Relaxed structures from a DFT study of N on O's site in amorphous InGaZnO4

They can include metastable forms and reference structures, such as a clean host or a free molecule. Learned potentials proposed many of the starting structures, and made any amorphous part.

A periodic cell (Ga24In24NO95Zn24, charge -1), relaxed in HSE06:
168
Lattice="12.9318 0 0 0 12.9318 0 0 0 12.9318" pbc="T T T"
O 11.147 1.647 0.11
In 7.945 3.576 0.076
O 4.444 8.73 0.219
Zn 2.721 9.719 0.199
O 0.126 6.213 0.287
O 7.939 1.447 0.436
Zn 11.123 6.004 0.426
In 6.376 7.166 0.38
O 1.837 11.536 0.37
O 7.769 5.582 0.716
O 5.044 1.07 0.793
O 2.092 1.267 0.811
Ga 3.273 5.412 0.761
O 1.022 9.068 0.825
Ga 1.478 2.969 0.913
Ga 0.188 10.731 0.976
In 5.585 10.228 1.158
O 4.923 5.839 1.325
In 10.99 3.219 1.589
Ga 0.541 7.508 1.558
Ga 8.707 11.556 1.556
Zn 10.382 8.548 1.652
O 6.857 11.893 1.79
O 6.723 8.63 1.894
O 8.896 3.303 2.043
O 2.315 4.283 1.953
O 0.029 2.782 2.071
Zn 1.623 12.796 2.123
O 9.398 10.046 2.223
O 10.826 5.287 2.266
O 4.13 11.251 2.352
O 1.92 6.698 2.478
O 9.643 12.875 2.483
In 8.716 5.421 2.557
O 12.074 8.03 2.62
In 8.26 1.424 2.683
N 0.071 11.547 2.662
In 4.987 0.185 2.794
Zn 5.31 5.383 3.095
O 9.326 7.392 3.075
O 6.345 1.654 3.336
O 2.906 0.764 3.413
Ga 1.464 5.023 3.429
Zn 11.274 12.132 3.436
In 8.005 8.964 3.495
O 7.1 5.006 3.825
O 2.523 9.178 3.8
Ga 12.899 2.438 3.913
O 11.092 2.712 3.861
In 11.178 6.627 3.908
Ga 2.914 7.441 3.863
Zn 0.772 10.202 3.911
Zn 3.201 2.603 3.993
Ga 3.788 10.589 4.048
O 4.662 6.957 4.079
O 4.531 3.917 4.239
O 1.476 3.374 4.37
O 12.822 5.432 4.399
O 5.336 9.684 4.402
O 0.201 0.828 4.748
In 6.418 3.14 4.802
O 2.364 5.923 4.928
O 8.207 10.382 4.935
O 5.128 12.328 4.935
O 8.476 2.252 4.998
O 9.462 5.151 4.955
O 2.416 11.434 5.001
Ga 1.923 0.266 5.104
Ga 9.977 3.324 5.141
O 7.271 7.583 5.249
O 10.72 12.082 5.295
Ga 5.465 8.159 5.389
Ga 7.662 5.762 5.56
Zn 6.47 10.999 5.566
Zn 4.222 5.534 5.736
O 0.261 9.646 5.681
O 3.056 1.503 5.933
O 11.243 7.223 5.914
Ga 0.867 5.446 6.014
O 6.22 4.787 6.301
Ga 9.42 11.134 6.261
Zn 12.064 12.881 6.401
In 4.801 0.53 6.634
Zn 8.07 1.202 6.606
Ga 12.607 8.249 6.639
O 6.235 2.066 6.651
O 4.437 7.33 6.657
Zn 1.584 10.703 6.668
O 7.79 12.192 6.768
O 10.561 3.542 6.857
O 0.653 3.883 6.952
In 10.421 5.665 7.026
O 6.05 9.467 6.972
O 1.04 12.604 7.004
O 9.605 9.446 7.107
O 0.792 6.816 7.196
In 7.886 8.426 7.214
O 3.492 4.548 7.31
O 8.454 6.217 7.274
In 2.358 2.786 7.386
In 5.361 3.69 7.941
O 10.364 11.706 7.961
In 4.312 8.799 8.11
O 2.58 9.929 8.051
O 11.82 1.099 8.167
In 12.124 3.267 8.332
O 4.162 1.959 8.373
O 12.393 8.75 8.396
O 5.167 12.413 8.374
O 8.557 1.118 8.617
O 11.533 5.327 8.7
Zn 10.752 9.858 8.671
Zn 2.92 5.737 8.822
In 7.18 12.284 8.812
Ga 10.274 0.327 8.904
In 0.82 0.161 9.034
Zn 12.82 6.693 9.038
O 1.32 2.288 9.128
O 7.407 7.804 9.13
Zn 7.872 5.91 9.184
O 6.728 4.226 9.443
O 3.139 7.505 9.354
In 1.26 9.422 9.589
O 0.173 11.225 9.694
Ga 4.469 0.72 9.754
O 4.025 4.388 9.888
Zn 7.522 2.293 9.961
O 5.143 9.333 10.017
O 7.74 10.728 9.953
O 1.301 5.299 10.123
O 3.051 12.425 10.174
O 11.406 3.043 10.295
Ga 6.939 9.099 10.347
O 6.311 0.77 10.459
O 9.291 5.833 10.495
O 10.222 9.324 10.505
In 2.283 3.454 10.731
O 0.229 7.811 10.749
O 10.316 12.756 10.688
Zn 4.136 10.862 10.791
Ga 10.111 4.244 10.918
Ga 5.511 4.734 10.891
Zn 9.3 10.895 11.148
O 0.294 0.611 11.155
O 3.629 1.73 11.214
O 8.769 2.97 11.185
In 3.971 7.851 11.236
O 2.648 9.6 11.161
Zn 12.057 11.892 11.19
O 5.576 6.454 11.43
Zn 9.224 7.615 11.365
Ga 1.042 6.383 11.626
Ga 12.259 2.146 11.682
Zn 11.744 8.862 11.69
O 7.542 8.443 11.948
In 2.236 0.173 12.007
O 5.993 3.46 12.134
O 0.712 3.261 12.175
O 5.327 11.348 12.272
Zn 9.576 0.79 12.361
O 2.688 6.578 12.398
In 6.579 -0.001 12.638
O 11.865 10.62 12.593
Ga 4.53 2.452 12.704
O 3.28 3.806 12.686
O 10.489 4.345 12.712
O 8.652 11.897 12.66
O 10.554 7.754 12.84
